Relaxed structures from a DFT study of the reaction CH3CH2OH* → CH3CHOH* + H* on Mo(110) precovered with 5.3 Br per nm²

They can include metastable forms and reference structures, such as a clean host or a free molecule. Learned potentials proposed many of the starting structures, and made any amorphous part.

A slab (Br6Mo64), relaxed in rev-vdW-DF2 with the first 32 atoms held:
70
Lattice="10.9074 0 0 -3.6358 10.2836 0 0 0 25" pbc="T T F"
Mo 0 0 6
Mo 2.727 0 6
Mo 5.454 0 6
Mo 8.181 0 6
Mo -0.909 2.571 6
Mo 1.818 2.571 6
Mo 4.545 2.571 6
Mo 7.272 2.571 6
Mo -1.818 5.142 6
Mo 0.909 5.142 6
Mo 3.636 5.142 6
Mo 6.363 5.142 6
Mo -2.727 7.713 6
Mo 0 7.713 6
Mo 2.727 7.713 6
Mo 5.454 7.713 6
Mo 0.909 1.285 8.226
Mo 3.636 1.285 8.226
Mo 6.363 1.285 8.226
Mo 9.089 1.285 8.226
Mo 0 3.856 8.226
Mo 2.727 3.856 8.226
Mo 5.454 3.856 8.226
Mo 8.181 3.856 8.226
Mo -0.909 6.427 8.226
Mo 1.818 6.427 8.226
Mo 4.545 6.427 8.226
Mo 7.272 6.427 8.226
Mo -1.818 8.998 8.226
Mo 0.909 8.998 8.226
Mo 3.636 8.998 8.226
Mo 6.363 8.998 8.226
Mo 9.984 2.55 10.447
Mo 5.449 7.726 10.437
Mo 7.242 10.277 10.412
Mo 5.461 0.003 10.472
Mo 8.166 -0.001 10.471
Mo 1.807 2.569 10.454
Mo 4.534 2.595 10.477
Mo 7.279 2.573 10.462
Mo -1.812 5.133 10.453
Mo 0.906 5.147 10.467
Mo 6.372 5.144 10.473
Mo 3.633 5.153 10.469
Mo -2.71 7.692 10.484
Mo -0.008 7.71 10.492
Mo 2.726 7.74 10.458
Mo -0.901 10.275 10.473
Mo 0.004 3.906 12.525
Mo 0.89 1.317 12.642
Mo 3.664 1.274 12.582
Mo 6.276 1.306 12.634
Mo 9.2 1.252 12.63
Mo 5.556 3.799 12.637
Mo 1.811 6.417 12.577
Mo 7.312 6.392 12.575
Mo 4.483 6.454 12.635
Mo 3.724 8.919 12.643
Mo 6.339 9.021 12.598
Mo -1.933 9.075 12.555
Mo 2.741 3.86 12.742
Mo 8.118 3.881 12.668
Mo 0.908 9.004 12.73
Mo -0.921 6.456 12.777
Br 0.6 5.293 14.736
Br 2.333 1.93 14.768
Br 4.443 4.857 14.761
Br -0.82 8.381 14.764
Br 2.562 9.899 14.757
Br 8.733 2.57 14.87
